Relaxed structures: Mg(OH)2 on MgAl2S4

In the stack, the two sheets are strained by up to about 3% to share a cell.

The stack (Al6H8Mg7O8S12), relaxed in r2SCAN+rVV10:
41
Lattice="6.3043 0 0 -3.1522 5.4597 0 0 0 29.4989" pbc="T T F"
S 3.153 1.818 6.99
S 0.001 3.638 6.99
S -3.151 5.458 6.99
Al -1.049 1.818 7.961
Al 2.103 3.638 7.961
Al -1.049 5.458 7.961
S -1.05 1.818 10.111
S 2.102 3.638 10.111
S -1.05 5.458 10.111
Mg 3.152 1.815 11.504
Mg 0 3.636 11.504
Mg 3.152 5.456 11.503
S 1.052 1.816 12.899
S 4.203 3.637 12.899
S 1.052 5.457 12.899
Al 4.2 3.638 15.049
Al 4.206 0.001 15.05
Al 1.055 1.815 15.05
S 3.154 1.818 16.029
S 0 3.638 16.009
S -3.151 5.458 16.029
H 1.897 1.08 18.508
H 5.044 1.078 18.507
H 0.303 3.804 18.517
H 3.457 3.814 18.508
O 1.88 1.082 19.468
O 5.035 1.086 19.467
O 0.312 3.816 19.477
O 3.462 3.812 19.468
Mg 0.307 0.176 20.489
Mg 3.459 0.176 20.49
Mg -1.269 2.906 20.49
Mg 1.883 2.906 20.49
O 0.308 1.992 21.522
O 3.46 1.993 21.521
O -1.269 4.724 21.522
O 1.885 4.724 21.523
H 0.311 1.987 22.483
H 3.463 1.989 22.482
H -1.266 4.719 22.483
H 1.889 4.72 22.483
